Relaxed structures: P-3m1 Ta2C(0001) on Pnma Ir2Si(001)

8 cells of Ta2C(0001) on 3 of Ir2Si(001), with [1-100] along [100]; the film is strained by −2.0% and −3.9% in the plane and +2.2% along its normal. The learned potential PET-MAD placed the film on the substrate, for up to three pairs of terminations. DFT then relaxed up to 6 Å on each side of the interface, with the rest of the substrate held and the rest of the film rigid, and the same atoms of each slab alone.

The interface (24 C, 48 Ir, 24 Si and 48 Ta atoms), relaxed in r2SCAN+rVV10:
144
Lattice="0 5.2647 0 -11.9291 0 0 0 0 43.2" pbc="T T F"
Ir -10.932 1.65 7.337
Ir -6.955 1.65 7.337
Ir -2.979 1.65 7.337
Si -10.933 4.06 7.488
Si -6.957 4.06 7.488
Si -2.98 4.06 7.488
Ir -8.943 0.075 8.098
Ir -4.966 0.075 8.098
Ir -0.99 0.075 8.098
Ir -8.946 2.783 8.827
Ir -4.97 2.783 8.827
Ir -0.993 2.783 8.827
Si -10.936 1.564 9.674
Si -6.96 1.564 9.674
Si -2.983 1.564 9.674
Ir -10.934 4.396 9.906
Ir -6.957 4.396 9.906
Ir -2.981 4.396 9.906
Ir -8.946 0.846 10.947
Ir -4.97 0.846 10.947
Ir -0.994 0.846 10.947
Si -8.946 3.698 11.179
Si -4.97 3.698 11.179
Si -0.993 3.698 11.179
Ir -10.934 2.497 11.964
Ir -6.957 2.497 11.964
Ir -2.981 2.497 11.964
Ir -10.935 5.14 12.684
Ir -6.959 5.14 12.684
Ir -2.982 5.14 12.684
Si -8.947 1.083 13.445
Si -4.971 1.083 13.445
Si -0.994 1.083 13.445
Ir -8.947 3.479 13.653
Ir -4.971 3.479 13.653
Ir -0.994 3.479 13.653
Ir -10.935 1.786 14.782
Ir -6.959 1.786 14.782
Ir -2.982 1.786 14.782
Si -10.935 4.181 14.99
Si -6.959 4.181 14.99
Si -2.982 4.181 14.99
Ir -8.947 0.125 15.752
Ir -4.971 0.125 15.752
Ir -0.994 0.125 15.752
Ir -8.935 2.745 16.502
Ir -4.971 2.747 16.481
Ir -1.005 2.745 16.502
Si -10.935 1.558 17.296
Si -6.941 1.575 17.335
Si -3 1.576 17.335
Ir -10.935 4.429 17.484
Ir -6.957 4.442 17.474
Ir -2.984 4.442 17.474
Ir -8.925 0.852 18.643
Ir -4.97 0.872 18.639
Ir -1.016 0.853 18.642
Si -8.931 3.713 18.719
Si -4.971 3.726 18.664
Si -1.01 3.713 18.719
Ir -10.935 2.532 19.606
Ir -6.976 2.625 19.646
Ir -2.965 2.626 19.647
Ir -10.935 5.161 20.301
Ir -6.981 0.222 20.833
Ir -2.96 0.22 20.83
Si -4.97 1.427 20.993
Si -9.139 1.235 21.092
Si -0.803 1.234 21.091
Ir -4.971 3.706 21.074
Ir -8.949 3.644 21.216
Ir -0.992 3.643 21.216
Ta -6.49 2.496 23.118
Ta -3.45 2.496 23.118
Ta -10.934 5.162 23.117
Ta -4.97 5.15 23.219
Ta -7.996 5.164 23.276
Ta -1.945 5.164 23.276
Ta -9.455 2.479 23.388
Ta -0.485 2.478 23.388
C -4.97 3.361 24.443
C -6.461 0.772 24.501
C -3.479 0.772 24.501
C -9.457 0.72 24.61
C -0.483 0.72 24.609
C -10.934 3.41 24.583
C -7.941 3.381 24.553
C -1.999 3.381 24.553
Ta -7.928 1.629 25.835
Ta -2.012 1.628 25.834
Ta -4.97 1.656 25.766
Ta -9.438 4.255 25.843
Ta -6.441 4.272 25.78
Ta -3.499 4.272 25.78
Ta -0.502 4.255 25.843
Ta -10.935 1.605 25.864
Ta -9.443 2.529 28.277
Ta -6.461 2.529 28.277
Ta -3.479 2.529 28.277
Ta -0.496 2.529 28.277
Ta -10.934 5.161 28.277
Ta -7.952 5.161 28.277
Ta -4.97 5.161 28.277
Ta -1.988 5.161 28.277
C -9.443 0.776 29.567
C -6.461 0.776 29.567
C -3.479 0.776 29.567
C -0.496 0.776 29.567
C -10.934 3.408 29.567
C -7.952 3.408 29.567
C -4.97 3.408 29.567
C -1.988 3.408 29.567
Ta -10.934 1.656 30.856
Ta -7.952 1.656 30.856
Ta -4.97 1.656 30.856
Ta -1.987 1.656 30.856
Ta -9.443 4.288 30.856
Ta -6.461 4.288 30.856
Ta -3.478 4.288 30.856
Ta -0.496 4.288 30.856
Ta -9.439 2.551 33.302
Ta -6.457 2.551 33.302
Ta -3.475 2.551 33.302
Ta -0.492 2.551 33.302
Ta -10.931 5.183 33.302
Ta -7.948 5.183 33.302
Ta -4.966 5.183 33.302
Ta -1.984 5.183 33.302
C -9.44 0.801 34.601
C -6.457 0.801 34.601
C -3.475 0.801 34.601
C -0.493 0.801 34.601
C -10.931 3.433 34.601
C -7.949 3.433 34.601
C -4.966 3.433 34.601
C -1.984 3.433 34.601
Ta -10.934 1.681 35.902
Ta -7.951 1.681 35.902
Ta -4.969 1.681 35.902
Ta -1.987 1.681 35.902
Ta -9.443 4.313 35.902
Ta -6.46 4.313 35.902
Ta -3.478 4.313 35.902
Ta -0.496 4.313 35.902

The strained slab of P-3m1 Ta2C(0001) alone (24 C and 48 Ta atoms), relaxed in r2SCAN+rVV10:
72
Lattice="0 5.2647 0 -11.9291 0 0 0 0 25.92" pbc="T T F"
Ta -9.44 2.504 6.672
Ta -6.458 2.504 6.672
Ta -3.476 2.504 6.672
Ta -0.494 2.504 6.672
Ta -10.931 5.136 6.672
Ta -7.949 5.136 6.672
Ta -4.967 5.136 6.672
Ta -1.985 5.136 6.672
C -9.44 0.753 7.932
C -6.458 0.753 7.932
C -3.476 0.753 7.932
C -0.494 0.753 7.932
C -10.931 3.386 7.932
C -7.949 3.386 7.932
C -4.967 3.386 7.932
C -1.985 3.386 7.932
Ta -10.931 1.639 9.201
Ta -7.949 1.639 9.201
Ta -4.967 1.639 9.201
Ta -1.985 1.639 9.201
Ta -9.44 4.271 9.201
Ta -6.458 4.271 9.201
Ta -3.476 4.272 9.201
Ta -0.494 4.271 9.201
Ta -9.44 2.536 11.67
Ta -6.458 2.536 11.67
Ta -3.475 2.536 11.67
Ta -0.493 2.536 11.67
Ta -10.931 5.168 11.67
Ta -7.949 5.168 11.67
Ta -4.967 5.168 11.67
Ta -1.984 5.168 11.67
C -9.44 0.783 12.96
C -6.458 0.783 12.96
C -3.475 0.783 12.96
C -0.493 0.783 12.96
C -10.931 3.415 12.96
C -7.949 3.415 12.96
C -4.967 3.415 12.96
C -1.984 3.415 12.96
Ta -10.931 1.663 14.249
Ta -7.949 1.663 14.249
Ta -4.966 1.663 14.249
Ta -1.984 1.663 14.249
Ta -9.44 4.295 14.249
Ta -6.457 4.295 14.249
Ta -3.475 4.295 14.249
Ta -0.493 4.295 14.249
Ta -9.436 2.558 16.695
Ta -6.454 2.558 16.695
Ta -3.471 2.558 16.695
Ta -0.489 2.558 16.695
Ta -10.927 5.19 16.695
Ta -7.945 5.19 16.695
Ta -4.963 5.19 16.695
Ta -1.98 5.19 16.695
C -9.437 0.808 17.994
C -6.454 0.808 17.994
C -3.472 0.808 17.994
C -0.49 0.808 17.994
C -10.928 3.441 17.994
C -7.945 3.441 17.994
C -4.963 3.441 17.994
C -1.981 3.441 17.994
Ta -10.931 1.688 19.295
Ta -7.948 1.688 19.295
Ta -4.966 1.688 19.295
Ta -1.984 1.688 19.295
Ta -9.439 4.32 19.295
Ta -6.457 4.32 19.295
Ta -3.475 4.32 19.295
Ta -0.492 4.32 19.295
